Relaxed point defects in AlTi3N4 (Pm-3m)

Each is one defect in a periodic cell, named by the atoms that it adds and removes. Nearby atoms may have rearranged, and its site needn't be the most stable one. Unless it was free, the lattice is the bulk crystal's, which may come from another functional.

Ne in place of one N atom (Al9N35NeTi27), relaxed in r2SCAN:
72
Lattice="0 -4.2012 -8.4024 -8.4024 0 4.2012 -4.2012 8.4024 0" pbc="T T T"
Ti -4.175 -2.109 -6.323
N -2.171 -2.092 -6.299
N -4.213 0 -6.303
Ti -2.12 0.024 -6.29
N -6.295 2.099 -6.304
Ti -4.217 2.101 -6.273
Ti -6.306 4.19 -6.306
N -4.174 4.222 -6.298
Ti -6.314 -2.096 -4.482
N -8.38 -2.101 -4.177
N -4.238 -2.099 -4.163
Ti -2.097 -2.099 -4.2
Al -8.386 -0.022 -4.167
N -6.301 -0.022 -4.181
Al -4.221 -0.031 -4.187
N -2.097 -0.007 -4.193
Ti -10.489 2.08 -4.222
N -8.392 2.102 -4.191
Ti -6.293 2.11 -4.213
N -4.198 2.103 -4.2
Ti -2.103 2.095 -4.187
Al -12.568 4.216 -4.177
N -10.499 4.24 -4.159
Al -8.424 4.228 -4.175
N -6.298 4.213 -4.207
Al -4.174 4.236 -4.213
Ti -8.681 -2.114 -2.103
Ne -6.298 -2.098 -2.099
N -8.362 -0.039 -2.099
N -4.221 -0.017 -2.102
Ti -2.089 0.015 -2.094
Ti -6.295 0.285 -2.115
N -10.498 2.029 -2.106
Ti -8.399 2.103 -2.099
Ti -4.179 2.105 -2.127
N -2.1 2.106 -2.096
N -6.3 2.176 -2.093
Ti -10.503 3.921 -2.084
N -8.436 4.244 -2.1
Ti -6.276 4.181 -2.11
N -4.183 4.205 -2.097
Ti -8.116 6.319 -2.096
N -6.224 6.297 -2.101
Ti -4.22 6.314 -2.077
N -8.358 -2.098 -0.036
Al -8.373 -0.023 -0.024
N -6.299 -0.035 -0.04
Al -4.231 -0.011 -0.023
N -2.097 0.002 0.001
N -8.406 2.103 -0.008
Ti -6.309 2.125 0.024
N -4.2 2.105 -0.014
Ti -2.099 2.075 -0.018
N -10.497 4.227 -0.018
Al -8.412 4.227 -0.032
N -6.296 4.218 -0.001
Al -4.198 4.203 0.001
N -2.1 4.188 0.003
N -8.418 6.306 -0.022
Ti -6.296 6.331 0.02
N -4.196 6.301 0.016
Ti -10.484 6.3 0.284
N -6.292 2.101 2.028
N -8.389 0.009 2.102
Ti -6.298 0.002 2.102
Ti -8.412 2.108 2.094
Ti -10.472 4.184 2.104
N -8.399 4.203 2.102
Ti -6.326 4.222 2.1
Ti -8.386 6.298 2.11
N -8.408 8.397 2.101
N -10.506 6.306 2.176
